Relaxed crystal structures

Zr10Sn7 (P-31m), relaxed in r2SCAN+rVV10:
{"group": "P-31m", "cell": {"a": 8.638, "c": 5.913}, "sites": [["Zr", "2c", "1/3", "2/3", 0], ["Zr", "2d", "1/3", "2/3", 0.5], ["Zr", "6k", 0.268, 0, 0.2677], ["Sn", "1a", 0, 0, 0], ["Sn", "6k", 0.3872, 0, 0.7573]]}
